Relaxed surfaces of Nb3P (P42/n)

Miller indices refer to the conventional cell with roughly a = 10.1 Å, c = 5.1 Å. A slab's termination, or an adsorbate's site, needn't be the most stable one. Unless it was free, the lattice is the bulk crystal's, which may come from another functional.

A (111) slab (72 Nb and 24 P atoms), relaxed in r2SCAN:
96
Lattice="11.3573 0 0 2.304 11.1211 0 0 0 26.4937" pbc="T T F"
Nb 7.553 10.707 7.556
Nb 1.041 2.318 7.686
Nb 9.424 2.79 7.939
P 9.875 6.323 7.872
Nb 7.887 7.844 7.875
P 2.955 0.729 8.008
Nb 2.503 5.041 7.996
Nb 12.336 7.069 8.09
Nb 10.143 9.226 8.051
Nb 4.46 2.858 8.24
P 2.36 9.197 8.24
P 6.95 3.462 8.337
Nb 5.549 5.641 8.488
Nb 5.503 9.274 8.46
Nb 9.856 0.156 8.679
Nb 6.942 0.932 8.933
Nb 11.127 4.483 9.197
Nb 3.679 7.402 9.544
Nb 8.129 5.419 9.645
Nb 3.549 10.879 9.746
P 11.152 1.956 9.81
P 6.475 7.447 9.944
Nb 2.303 2.752 9.963
P 3.827 4.797 10.117
Nb 10.238 7.422 10.183
Nb 4.209 0.5 10.278
Nb 8.07 9.482 10.275
P 10.513 10.22 10.337
Nb 8.844 2.787 10.476
Nb 12.651 8.809 10.599
Nb 5.728 3.174 10.664
Nb 1.49 5.716 10.778
Nb 5.246 9.019 11.514
Nb 10.082 0.406 11.656
Nb 5.477 5.923 11.762
Nb 6.96 0.819 11.853
P 7.564 4.493 12.046
Nb 11.582 3.121 12.066
Nb 10.027 5.24 12.12
Nb 7.907 7.301 12.159
P 2.935 9.954 12.216
Nb 2.13 0.865 12.317
P 11.619 7.272 12.423
Nb 3.205 3.834 12.507
P 4.655 1.642 12.557
Nb 3.103 7.354 12.616
Nb 9.992 9.321 12.687
Nb 7.011 10.243 13.108
Nb 8.792 2.621 13.385
Nb 5.81 3.543 13.807
P 8.844 0.101 13.937
Nb 1.342 5.511 13.877
Nb 12.598 9.03 13.987
P 4.184 5.592 14.071
Nb 11.369 0.879 14.177
P 1.511 2.91 14.277
Nb 7.896 5.564 14.335
Nb 5.776 7.625 14.374
P 8.239 8.371 14.448
Nb 4.22 9.743 14.428
Nb 6.539 0.924 14.641
Nb 10.326 6.941 14.732
Nb 3.417 1.337 14.838
Nb 10.557 3.845 14.98
Nb 2.955 7.148 15.716
Nb 10.074 9.69 15.83
Nb 3.151 4.055 15.894
Nb 6.959 10.077 16.018
Nb 9.29 1.243 16.216
P 5.289 2.645 16.157
Nb 7.733 3.382 16.219
Nb 5.565 5.443 16.311
P 11.976 8.067 16.377
P 9.328 5.417 16.549
Nb 2.142 10.113 16.53
Nb 0.896 1.986 16.747
P 4.65 10.908 16.684
Nb 7.673 7.446 16.849
Nb 12.123 5.463 16.95
Nb 4.675 8.382 17.297
Nb 6.557 0.811 17.561
Nb 3.643 1.587 17.815
Nb 10.299 3.59 18.033
Nb 10.254 7.223 18.006
P 8.852 9.403 18.157
P 2.085 3.667 18.254
Nb 11.343 10.006 18.254
Nb 5.659 3.638 18.442
Nb 3.466 5.795 18.404
P 10.543 1.014 18.486
Nb 1.942 7.823 18.497
Nb 7.916 5.02 18.618
P 5.927 6.541 18.622
Nb 6.378 10.074 18.555
Nb 3.404 10.546 18.808
Nb 8.249 2.158 18.938

A (211) slab (72 Nb and 24 P atoms), relaxed in r2SCAN:
96
Lattice="11.3573 0 0 -4.608 13.6476 0 0 0 25.4421" pbc="T T F"
P 4.043 11.272 7.456
Nb -3.34 12.046 7.687
Nb 2.724 9.153 7.999
Nb 6.266 10.202 8.116
P 10.433 2.127 8.364
Nb 2.024 6.381 8.395
Nb -0.266 11.109 8.471
Nb 5.319 13.224 8.51
Nb 1.283 0.873 8.772
Nb 4.729 7.603 8.833
P 7.398 8 8.772
P -0.475 5.762 8.907
Nb 0.172 8.237 8.933
Nb 7.963 1.468 8.986
Nb 2.371 12.404 9.033
Nb 4.409 0.51 9.128
Nb 9.098 3.994 9.64
Nb 5.747 3.011 9.662
Nb 0.839 3.642 9.652
Nb -2.427 9.96 9.686
P 3.134 2.621 9.792
P -2.062 12.494 9.778
Nb 6.621 5.834 9.951
P 1.473 10.242 9.96
Nb 4.22 10.535 9.997
Nb 3.602 5.183 10.155
Nb -2.171 7.003 10.388
Nb 6.824 12.196 10.422
P 6.333 0.611 10.747
Nb 2.653 8.155 10.821
Nb 10.496 1.573 10.89
Nb 6.471 9.096 10.946
Nb 0.065 12.228 11.141
Nb 0.816 6.256 11.165
P 4.927 7.093 11.395
Nb 4.076 13.288 11.394
Nb 1.993 0.739 11.465
Nb -0.245 9.195 11.611
Nb 7.613 2.587 11.796
P 8.111 5.171 11.828
Nb 4.55 1.895 12.121
Nb -0.992 4.107 12.201
Nb 2.46 10.853 12.178
P 5.26 11.117 12.218
Nb -2.409 11.319 12.242
Nb 2.044 3.644 12.277
P -2.728 8.814 12.256
Nb 5.569 4.635 12.351
Nb 3.322 6.171 13.091
P 0.261 1.992 13.186
Nb -1.475 6.699 13.241
Nb 6.847 7.163 13.165
Nb 6.691 13.136 13.2
P -0.977 13.337 13.224
Nb 4.34 8.912 13.321
Nb 1.822 13.601 13.264
P 0.78 5.636 13.614
Nb 1.277 8.219 13.646
Nb 9.135 1.612 13.831
P 3.963 3.714 14.048
Nb 6.897 10.068 13.977
Nb 0.207 11.166 14.048
Nb 8.075 4.551 14.277
Nb 4.217 12.226 14.302
Nb 2.42 1.71 14.496
Nb 6.238 2.652 14.621
Nb -1.606 9.234 14.552
P 2.558 10.196 14.695
Nb -2.542 12.258 15.021
Nb -0.296 3.804 15.054
Nb 5.289 5.624 15.287
Nb 4.671 0.271 15.445
P 7.417 0.565 15.482
Nb 2.27 4.973 15.491
P 5.756 8.186 15.65
P 6.344 11.96 15.664
Nb -0.04 0.847 15.756
Nb -0.208 6.812 15.802
Nb 8.051 7.165 15.79
Nb 3.144 7.795 15.78
Nb 4.481 10.297 16.314
Nb 1.912 12.051 16.409
Nb 8.719 2.569 16.509
P 9.365 5.045 16.535
Nb 0.928 9.339 16.456
Nb 4.161 3.204 16.609
P 1.493 2.807 16.67
Nb 7.607 9.933 16.67
Nb -1.037 11.23 16.932
Nb 6.867 4.426 17.047
Nb 4.549 13.345 16.971
P -1.542 8.68 17.078
Nb 2.625 0.604 17.326
Nb 6.167 1.654 17.443
Nb -3.735 12.408 17.755
P 0.239 13.183 17.986

A (101) slab (72 Nb and 24 P atoms), relaxed in r2SCAN:
96
Lattice="10.14 0 0 0 11.3573 0 0 0 27.9343" pbc="T T F"
P 2.166 0.707 7.392
Nb 6.816 8.952 7.679
Nb 7.378 5.985 7.842
Nb 1.348 3.124 7.933
P 9.697 4.973 8.106
Nb 9.38 7.721 8.052
Nb 4.487 1.891 8.15
Nb 3.995 10.422 8.25
P 5.543 4.293 8.44
Nb 9.716 0.967 8.452
Nb 1.083 9.961 8.482
Nb 4.758 6.808 8.586
Nb 6.657 0.348 8.843
Nb 7.91 3.205 8.872
Nb 1.56 6.227 9.084
P 2.874 8.435 9.322
P 7.401 7.623 9.693
Nb 3.358 4.393 9.815
Nb 8.448 9.973 9.784
Nb 2.406 1.366 9.881
Nb 5.404 9.056 10.215
Nb 0.369 3.422 10.32
P 4.642 0.217 10.406
Nb 9.074 5.863 10.532
Nb 5.661 2.532 10.61
P 0.431 11.209 10.599
Nb 6.108 5.62 10.669
Nb 0.592 8.213 10.777
Nb 8.588 1.378 11.175
Nb 2.643 10.128 11.295
P 7.831 3.817 11.395
Nb 3.506 7.132 11.425
P 2.357 3.116 11.902
Nb 6.641 11.137 11.978
Nb 1.59 5.562 12.165
Nb 7.508 8.155 12.157
Nb 9.587 10.017 12.617
Nb 4.006 1.249 12.709
Nb 4.481 4.397 12.666
Nb 1.067 1.105 12.816
P 9.715 7.074 12.826
Nb 9.756 3.527 13.028
P 5.502 6.718 13.025
Nb 4.69 9.211 13.141
Nb 6.716 2.601 13.4
Nb 7.697 5.533 13.468
Nb 1.664 8.337 13.659
P 2.727 10.701 13.843
P 7.413 9.872 14.092
Nb 8.476 0.879 14.275
Nb 2.443 3.684 14.467
Nb 3.424 6.615 14.534
Nb 5.45 0.005 14.793
P 4.638 2.498 14.909
Nb 0.384 5.689 14.906
P 0.425 2.142 15.108
Nb 9.073 8.111 15.119
Nb 6.135 7.967 15.225
Nb 5.659 4.819 15.268
Nb 0.553 10.556 15.317
Nb 2.632 1.061 15.778
Nb 8.55 3.654 15.769
P 7.783 6.1 16.033
Nb 3.499 9.436 15.956
Nb 6.634 2.084 16.509
P 2.309 5.399 16.539
Nb 7.497 10.445 16.64
Nb 1.552 7.838 16.76
Nb 9.548 1.003 17.158
Nb 4.032 3.596 17.265
Nb 4.479 6.684 17.324
P 9.709 9.365 17.336
Nb 1.066 3.353 17.403
P 5.498 8.999 17.528
Nb 9.771 5.794 17.614
Nb 4.736 0.16 17.72
Nb 6.782 4.823 18.119
Nb 7.734 7.85 18.053
P 2.739 1.593 18.241
Nb 1.693 10.601 18.15
P 7.266 0.781 18.612
Nb 8.58 2.989 18.851
Nb 2.23 6.011 19.063
Nb 3.483 8.868 19.092
Nb 5.382 2.408 19.349
P 4.597 4.923 19.495
Nb 0.425 8.249 19.483
Nb 9.057 10.613 19.452
Nb 6.145 10.151 19.684
P 0.443 4.243 19.829
Nb 5.653 7.325 19.784
Nb 0.76 1.495 19.883
Nb 8.792 6.092 20.001
Nb 2.762 3.231 20.092
Nb 3.324 0.265 20.256
P 7.974 8.509 20.542

A (301) slab (96 Nb and 32 P atoms), relaxed in r2SCAN:
128
Lattice="10.14 0 0 0 18.3936 0 0 0 26.9356" pbc="T T F"
P 5.388 14.154 7.672
P 2.304 10.56 8.331
Nb 9.43 2.7 8.417
Nb 4.527 11.896 8.414
Nb 7.708 13.241 8.427
Nb 8.676 8.772 8.601
P 0.35 6.934 8.728
Nb 9.064 16.463 8.702
Nb 3.691 18.006 8.737
Nb 7.302 0.713 8.819
Nb 3.288 15.044 8.808
P 2.909 4.018 8.92
Nb 8.257 5.531 8.861
Nb 9.77 11.204 8.982
Nb 6.121 16.185 8.987
Nb 4.624 2.103 9.179
P 7.083 3.249 9.167
P 9.754 0.394 9.505
Nb 5.259 4.935 9.5
Nb 0.248 14.151 9.564
Nb 6.75 10.772 9.703
Nb 1.72 1.822 9.81
Nb 2.642 6.501 9.829
Nb 4.009 9.275 9.816
Nb 6.692 7.636 9.887
Nb 1.093 9.109 10.045
Nb 2.465 12.362 10.127
Nb 1.502 17.092 10.086
Nb 0.682 4.553 10.2
Nb 5.713 13.576 10.264
P 7.93 15.008 10.272
P 5.527 18.368 10.409
Nb 9.032 2.429 11.01
Nb 9.522 6.961 11.072
P 4.63 11.437 11.056
P 2.178 14.819 11.087
Nb 4.373 16.236 11.138
Nb 7.925 17.629 11.07
Nb 8.573 12.78 11.264
Nb 3.525 3.877 11.434
Nb 7.463 5.023 11.415
Nb 8.473 9.672 11.414
Nb 6.175 2.22 11.549
P 0.435 11.181 11.474
Nb 3.367 0.734 11.575
P 2.832 8.234 11.778
Nb 4.711 6.509 11.863
Nb 9.798 15.598 11.879
Nb 0.339 0.226 12.199
Nb 5.443 9.222 12.21
P 7.312 7.514 12.354
P 9.722 4.618 12.53
Nb 2.666 10.691 12.612
Nb 3.979 13.556 12.598
Nb 6.751 15.056 12.563
Nb 1.686 6.083 12.696
Nb 6.597 11.871 12.723
Nb 1.521 2.904 12.835
Nb 1.07 13.351 12.836
P 7.977 0.985 13.003
Nb 2.307 16.558 13.036
Nb 5.724 17.908 13.037
P 5.515 4.271 13.074
Nb 0.617 8.799 13.115
Nb 9.523 11.218 13.821
P 2.163 0.639 13.932
Nb 4.416 2.11 13.898
Nb 7.833 3.459 13.9
P 4.625 15.746 13.861
Nb 9.07 6.666 14.099
Nb 8.619 17.114 14.101
Nb 3.543 8.146 14.212
Nb 8.454 13.934 14.239
Nb 6.161 6.461 14.338
Nb 7.474 9.326 14.324
Nb 3.389 4.961 14.373
P 0.418 15.399 14.406
P 2.828 12.503 14.582
Nb 9.801 1.397 14.737
Nb 4.697 10.796 14.725
Nb 0.342 4.419 15.057
Nb 5.429 13.509 15.073
P 7.308 11.784 15.158
Nb 6.773 0.89 15.361
Nb 3.965 17.797 15.386
P 9.705 8.837 15.461
Nb 1.667 10.345 15.521
Nb 2.677 14.994 15.521
Nb 6.615 16.14 15.502
Nb 1.567 7.238 15.671
Nb 5.767 3.781 15.797
P 7.963 5.198 15.849
Nb 2.215 2.388 15.866
P 5.511 8.581 15.88
Nb 0.618 13.056 15.863
Nb 1.108 17.589 15.926
P 4.613 1.649 16.526
P 2.21 5.01 16.664
Nb 4.427 6.441 16.672
Nb 9.459 15.464 16.735
Nb 8.638 2.925 16.849
Nb 7.675 7.655 16.809
Nb 9.047 10.908 16.891
Nb 3.448 12.382 17.048
Nb 6.131 10.742 17.119
Nb 7.498 13.516 17.107
Nb 8.42 18.195 17.125
Nb 3.39 9.245 17.232
P 0.386 1.229 17.43
Nb 9.892 5.866 17.371
Nb 4.881 15.082 17.436
P 3.057 16.769 17.769
Nb 5.516 17.914 17.757
Nb 4.019 3.832 17.949
Nb 0.37 8.814 17.954
P 7.231 15.999 18.016
Nb 2.838 0.91 18.116
Nb 6.852 4.973 18.127
Nb 1.883 14.486 18.075
Nb 6.449 2.011 18.198
Nb 1.076 3.554 18.233
P 9.79 13.083 18.207
Nb 1.464 11.245 18.335
Nb 2.432 6.776 18.509
Nb 5.613 8.121 18.521
Nb 0.71 17.317 18.518
P 7.836 9.457 18.605
P 4.752 5.863 19.263

A (121) slab (72 Nb and 24 P atoms), relaxed in r2SCAN:
96
Lattice="11.3573 0 0 4.608 13.6476 0 0 0 25.8644" pbc="T T F"
Nb 12.506 12.619 7.704
P 4.997 11.315 7.843
P 10.426 2.43 8.139
Nb 7.036 9.94 8.314
Nb 9.326 12.183 8.307
Nb 13.938 10.619 8.373
Nb 8.142 1.427 8.508
Nb 15.25 13.502 8.504
Nb 7.343 7.111 8.843
Nb 4.861 8.652 8.848
P 12.344 8.751 9.126
Nb 1.278 1.795 9.214
Nb 6.693 12.771 9.262
Nb 9.389 8.741 9.375
Nb 11.463 4.401 9.505
P 11.01 13.527 9.533
Nb 4.377 1.48 9.576
P 9.596 6.155 9.667
Nb 11.15 10.92 9.781
Nb 3.085 4.168 9.977
Nb 2.699 7.045 9.998
P 8.383 10.934 10.198
Nb 8.026 4.211 10.286
Nb 4.633 11.033 10.394
Nb 13.424 12.831 10.43
Nb 5.613 6.224 10.542
P 5.508 3.638 10.574
Nb 9.941 2.066 10.685
Nb 11.307 7.611 11.146
Nb 6.801 9.063 11.116
P 2.611 0.779 11.205
Nb 6.941 1.571 11.326
P 4.34 8.427 11.34
Nb 13.505 9.835 11.252
Nb 9.297 12.985 11.402
Nb 0.17 0.098 11.504
P 12.764 5.55 11.527
Nb 1.399 2.993 11.846
Nb 8.324 7.011 11.801
Nb 10.236 4.829 11.971
Nb 9.612 9.928 12.161
Nb 6.897 11.756 12.19
Nb 4.395 2.256 12.527
Nb 3.673 4.999 12.52
P 14.577 11.852 12.472
Nb 11.741 11.865 12.639
P 8.666 2.956 12.687
Nb 6.739 4.605 12.799
Nb 13.834 7.622 13.065
Nb 8.832 0.362 13.226
P 11.908 9.271 13.177
Nb 5.543 7.228 13.345
Nb 4.821 9.971 13.338
P 5.996 0.375 13.393
Nb 2.319 0.471 13.675
Nb 10.962 2.299 13.703
Nb 10.338 7.398 13.893
Nb 7.817 9.234 14.019
Nb 12.249 5.216 14.063
P 7.809 6.677 14.338
Nb 9.046 12.13 14.36
P 4.876 3.8 14.524
Nb 13.632 10.656 14.538
Nb 4.527 12.89 14.463
Nb 7.068 2.392 14.612
Nb 2.415 3.164 14.749
Nb 9.266 4.616 14.718
P 6.605 11.448 14.659
Nb 10.632 10.161 15.179
Nb 3.603 6.003 15.322
P 3.708 8.589 15.29
Nb 11.757 13.044 15.435
Nb 4.583 1.194 15.471
Nb 12.547 8.016 15.579
P 0.834 1.293 15.667
Nb 6.517 5.182 15.866
Nb 6.131 8.059 15.887
Nb 9.423 1.307 16.084
P 10.977 6.072 16.197
Nb 4.839 10.747 16.288
P 14.171 12.348 16.332
Nb 9.11 7.826 16.359
Nb 11.184 3.486 16.49
Nb 7.131 13.103 16.602
P 8.229 3.476 16.738
Nb 7.938 10.433 16.651
Nb 4.355 3.575 17.017
Nb 1.873 5.116 17.022
Nb 12.432 10.8 17.357
Nb 9.931 12.372 17.36
Nb 6.636 1.608 17.491
Nb 11.247 0.044 17.557
Nb 2.18 2.287 17.551
P 10.148 9.797 17.725
P 4.219 0.912 18.022
Nb 12.675 13.256 18.16

A (111) slab (72 Nb and 24 P atoms), relaxed in r2SCAN:
96
Lattice="11.3573 0 0 2.304 11.1211 0 0 0 26.9282" pbc="T T F"
Nb 10.887 4.493 7.573
P 11.24 1.927 7.838
Nb 3.892 7.271 7.94
Nb 8.355 5.763 7.955
P 6.42 7.445 8.029
Nb 3.518 10.913 8.144
Nb 2.501 2.603 8.346
P 3.783 4.737 8.252
Nb 10.435 7.37 8.313
Nb 4.229 0.373 8.44
Nb 8.079 9.356 8.428
P 10.591 10.065 8.394
Nb 8.962 2.983 8.558
Nb 5.721 3.176 8.921
Nb 12.864 8.797 8.874
Nb 1.438 5.668 8.968
Nb 5.16 9.038 9.582
Nb 10.067 0.414 9.657
Nb 6.954 0.796 9.781
Nb 5.382 5.92 9.968
P 7.534 4.545 10.107
Nb 11.584 3.143 10.17
Nb 7.869 7.369 10.284
Nb 10.001 5.297 10.383
Nb 2.149 0.87 10.481
P 2.906 10.025 10.505
P 11.628 7.3 10.589
P 4.655 1.618 10.655
Nb 3.2 3.85 10.712
Nb 9.966 9.276 10.782
Nb 3.105 7.388 10.863
Nb 6.977 10.253 11.182
Nb 8.698 2.62 11.434
Nb 5.831 3.478 11.925
P 8.796 0.082 11.969
Nb 1.334 5.535 12.016
Nb 11.272 0.901 12.237
Nb 12.562 9.054 12.187
P 4.255 5.588 12.288
P 1.478 2.939 12.412
Nb 7.809 5.543 12.439
Nb 5.768 7.695 12.521
P 8.214 8.444 12.601
Nb 4.235 9.813 12.643
Nb 6.509 0.853 12.711
Nb 10.273 6.953 12.862
Nb 3.421 1.338 12.957
Nb 10.472 3.831 13.027
Nb 3.026 7.158 13.901
Nb 10.078 9.651 13.971
Nb 3.226 4.035 14.066
Nb 6.99 10.136 14.218
Nb 9.264 1.175 14.285
P 5.284 2.545 14.327
Nb 7.731 3.293 14.407
Nb 5.69 5.446 14.489
P 12.02 8.049 14.516
P 9.243 5.4 14.64
Nb 0.937 1.934 14.741
Nb 2.227 10.088 14.691
Nb 12.164 5.453 14.912
Nb 7.668 7.511 15.003
P 4.702 10.907 14.959
Nb 4.801 8.368 15.494
Nb 6.522 0.735 15.746
Nb 3.533 1.713 16.146
Nb 10.393 3.6 16.066
Nb 10.298 7.139 16.217
P 1.871 3.689 16.339
P 8.843 9.371 16.273
P 10.592 0.963 16.423
Nb 11.349 10.119 16.447
Nb 3.498 5.691 16.545
Nb 5.629 3.62 16.644
P 5.964 6.444 16.821
Nb 1.915 7.846 16.758
Nb 8.116 5.069 16.961
Nb 6.544 10.193 17.147
Nb 8.338 1.951 17.346
Nb 3.431 10.575 17.271
Nb 12.061 5.321 17.961
Nb 7.778 7.813 18.007
Nb 0.635 2.191 18.054
Nb 4.537 8.006 18.37
P 2.907 0.923 18.535
Nb 5.419 1.632 18.5
Nb 9.27 10.615 18.488
Nb 3.064 3.619 18.615
Nb 10.997 8.386 18.582
P 9.715 6.251 18.676
Nb 9.981 0.076 18.784
P 7.078 3.544 18.899
Nb 9.606 3.717 18.988
Nb 5.143 5.225 18.973
P 2.258 9.061 19.09
Nb 2.611 6.495 19.355

A (130) slab (96 Nb and 32 P atoms), relaxed in r2SCAN:
128
Lattice="5.1154 0 0 0 32.0656 0 0 0 27.9299" pbc="T T F"
Nb 3.732 24.493 7.732
Nb 1.174 23.158 7.843
Nb 3.899 3.972 8.22
Nb 1.2 20.121 8.173
Nb 2.638 1.364 8.415
P 0.103 1.82 8.361
Nb 2.502 17.387 8.447
P 5.028 17.896 8.356
Nb 3.65 21.978 8.631
Nb 1.478 5.954 8.766
P 2.492 10.588 8.846
Nb 3.864 12.715 8.773
P 2.685 26.653 8.82
Nb 1.284 28.775 8.806
Nb 0.177 15.484 9.049
Nb 4.965 31.512 9.065
P 2.743 14.997 9.237
P 2.401 31.06 9.285
Nb 0.104 26.233 9.413
Nb 5.088 10.27 9.485
Nb 1.319 3.662 9.791
Nb 3.739 19.702 9.753
P 5.076 7.707 9.851
Nb 1.37 12.947 9.896
P 5.003 23.74 9.89
Nb 3.798 29.009 9.921
Nb 2.517 8.301 10.038
Nb 2.461 24.337 10.142
Nb 3.909 5.438 10.246
Nb 1.162 21.482 10.311
Nb 3.847 2.285 10.604
Nb 1.249 18.341 10.595
Nb 3.952 16.893 10.927
Nb 1.169 0.86 10.951
Nb 4.014 13.793 11.232
Nb 1.147 29.835 11.267
Nb 2.711 10.894 11.391
Nb 2.475 26.96 11.392
Nb 1.281 6.256 11.648
Nb 1.504 15.558 11.642
P 0.154 11.513 11.709
Nb 3.812 22.275 11.686
P 5.018 27.56 11.701
Nb 3.64 31.576 11.701
P 2.608 4.102 12.041
Nb 5.03 9.015 12.058
P 2.499 20.132 12.053
Nb 0.114 25.06 12.087
Nb 0.038 3.792 12.607
P 2.419 8.643 12.6
Nb 5.07 19.819 12.619
P 2.707 24.713 12.68
Nb 3.738 6.547 13.017
Nb 1.46 13.274 13.021
P 0.173 17.312 13.041
P 4.95 1.282 13.065
Nb 1.382 22.598 13.061
Nb 3.687 29.311 13.072
Nb 2.426 1.861 13.373
Nb 2.689 17.893 13.363
Nb 4.037 15.078 13.496
Nb 1.102 31.118 13.541
Nb 3.926 11.926 13.808
Nb 1.232 27.97 13.826
Nb 1.232 10.509 14.104
Nb 3.926 26.553 14.122
Nb 1.102 7.361 14.389
Nb 4.037 23.401 14.434
Nb 2.426 4.552 14.557
Nb 2.689 20.586 14.567
P 4.95 5.131 14.865
Nb 3.687 9.168 14.858
Nb 1.382 15.881 14.869
P 0.173 21.167 14.889
Nb 1.46 25.205 14.909
Nb 3.738 31.932 14.913
Nb 0.038 2.621 15.323
P 2.707 13.766 15.25
Nb 5.07 18.659 15.311
P 2.419 29.836 15.33
Nb 0.114 13.418 15.843
P 2.608 2.311 15.889
P 2.499 18.347 15.877
Nb 5.03 29.463 15.872
Nb 3.64 6.903 16.229
P 5.018 10.919 16.229
Nb 3.812 16.204 16.244
P 0.154 26.965 16.221
Nb 1.281 0.157 16.282
Nb 1.504 22.921 16.287
Nb 2.475 11.519 16.538
Nb 2.711 27.585 16.539
Nb 1.147 8.644 16.662
Nb 4.014 24.686 16.698
Nb 1.169 5.553 16.979
Nb 3.952 21.586 17.003
Nb 3.847 4.128 17.326
Nb 1.249 20.138 17.335
Nb 1.162 16.997 17.619
Nb 3.909 0.975 17.684
Nb 2.461 14.142 17.788
Nb 2.517 30.178 17.891
Nb 3.798 9.47 18.009
P 5.003 14.739 18.04
Nb 1.37 25.531 18.034
Nb 1.319 2.751 18.139
P 5.076 30.772 18.079
Nb 3.739 18.777 18.176
Nb 5.088 28.209 18.445
Nb 0.104 12.246 18.517
P 2.401 7.419 18.645
P 2.743 23.482 18.692
Nb 4.965 6.966 18.865
Nb 0.177 22.995 18.881
Nb 1.284 9.704 19.124
P 2.685 11.826 19.11
P 2.492 27.891 19.084
Nb 1.478 0.459 19.164
Nb 3.864 25.764 19.157
Nb 3.65 16.501 19.298
Nb 2.638 5.049 19.515
Nb 2.502 21.092 19.483
P 0.103 4.593 19.569
P 5.028 20.583 19.574
Nb 3.899 2.441 19.71
Nb 1.2 18.358 19.757
Nb 1.174 15.321 20.087
Nb 3.732 13.986 20.198

A (221) slab (96 Nb and 32 P atoms), relaxed in r2SCAN:
128
Lattice="14.3402 0 0 7.1701 12.4932 0 0 0 27.807" pbc="T T F"
Nb 8.308 7.804 7.815
Nb 10.801 6.363 7.936
P 5.814 7.393 7.862
P 13.143 7.496 8.021
Nb 10.987 8.907 8.13
Nb 16.712 5.246 8.738
Nb 7.957 5.433 8.754
Nb 4.817 5.233 8.87
Nb 13.685 5.229 8.973
P 16.001 9.799 8.965
Nb 13.051 0.616 9.124
Nb 18.029 8.165 9.064
Nb 6.283 9.658 9.063
P 8.839 9.986 9.054
Nb 13.451 9.789 9.211
Nb 18.158 10.996 9.462
P 5.629 2.977 9.786
P 12.603 3.07 9.78
Nb 15.098 7.488 9.831
Nb 10.591 1.529 9.948
Nb 10.645 4.748 9.914
Nb 15.174 2.829 10.003
Nb 8.21 3.014 10.297
Nb 15.503 11.979 10.285
Nb 8.234 12.141 10.341
Nb 6.394 7.216 10.401
Nb 12.091 7.444 10.411
Nb 9.369 7.635 10.357
Nb 10.825 10.427 10.633
Nb 3.716 0.803 10.743
P 13.024 11.779 10.816
P 20.23 11.455 10.926
Nb 3.382 3.545 10.968
P 15.594 5.207 10.952
P 8.44 5.421 11.194
Nb 17.83 6.566 11.231
Nb 16.581 9.442 11.547
Nb 7.837 9.685 11.625
Nb 5.989 4.751 11.677
Nb 13.169 4.885 11.659
Nb 13.372 1.524 11.814
Nb 19.227 9.306 11.769
Nb 13.614 9.432 11.843
Nb 6.175 1.629 11.872
P 1.686 1.576 12.02
P 8.791 1.33 12.053
Nb 18.001 12.217 12.079
Nb 10.889 2.804 12.284
Nb 10.549 5.793 12.653
Nb 15.24 6.986 12.844
P 5.452 7.015 12.85
P 12.634 7.211 12.917
Nb 10.679 8.875 12.859
Nb 15.004 11.615 13.02
Nb 8.031 7.141 13.073
Nb 9.438 11.775 13.138
Nb 8.291 3.703 13.161
Nb 15.493 3.849 13.152
Nb 20.801 11.44 13.348
Nb 12.06 11.675 13.264
Nb 3.7 2.075 13.538
P 13.05 3.236 13.733
Nb 3.781 4.997 13.732
P 5.873 3.44 13.883
P 15.637 9.349 13.924
Nb 17.729 7.792 14.075
P 8.46 9.553 14.074
Nb 17.81 10.714 14.269
Nb 9.45 1.115 14.543
Nb 15.05 1.349 14.459
Nb 13.219 9.086 14.646
Nb 12.072 1.015 14.669
Nb 13.479 5.648 14.734
Nb 6.018 8.94 14.655
Nb 6.507 1.174 14.787
Nb 10.831 3.914 14.948
P 8.877 5.578 14.89
Nb 6.27 5.803 14.963
P 16.058 5.774 14.957
Nb 10.962 6.997 15.154
Nb 10.621 9.985 15.523
Nb 3.509 0.572 15.728
P 19.824 11.213 15.787
P 12.719 11.459 15.754
Nb 15.335 11.16 15.935
Nb 7.897 3.358 15.964
Nb 2.283 3.483 16.038
Nb 8.139 11.265 15.993
Nb 8.342 7.904 16.148
Nb 15.521 8.038 16.13
Nb 13.673 3.104 16.182
Nb 4.929 3.347 16.26
Nb 3.68 6.224 16.576
P 13.07 7.369 16.613
Nb 18.128 9.244 16.839
P 1.28 1.334 16.881
P 5.916 7.582 16.855
P 8.486 1.01 16.991
Nb 17.794 11.986 17.064
Nb 10.685 2.363 17.174
Nb 9.419 5.345 17.396
Nb 15.117 5.573 17.406
Nb 13.276 0.648 17.466
Nb 6.007 0.81 17.522
Nb 12.141 5.154 17.45
Nb 13.3 9.775 17.51
Nb 6.336 9.961 17.804
Nb 10.865 8.041 17.893
Nb 10.919 11.26 17.859
Nb 6.413 5.301 17.976
P 8.907 9.719 18.027
P 15.881 9.812 18.021
Nb 3.353 1.793 18.345
Nb 8.059 3 18.596
Nb 15.228 3.131 18.744
Nb 3.482 4.624 18.743
Nb 8.459 12.173 18.683
P 12.671 2.803 18.753
P 5.51 2.99 18.842
Nb 7.826 7.56 18.834
Nb 16.693 7.556 18.937
Nb 13.553 7.356 19.053
Nb 4.798 7.543 19.069
Nb 10.523 3.882 19.677
P 8.367 5.293 19.786
P 15.696 5.396 19.945
Nb 10.71 6.427 19.871
Nb 13.203 4.986 19.992
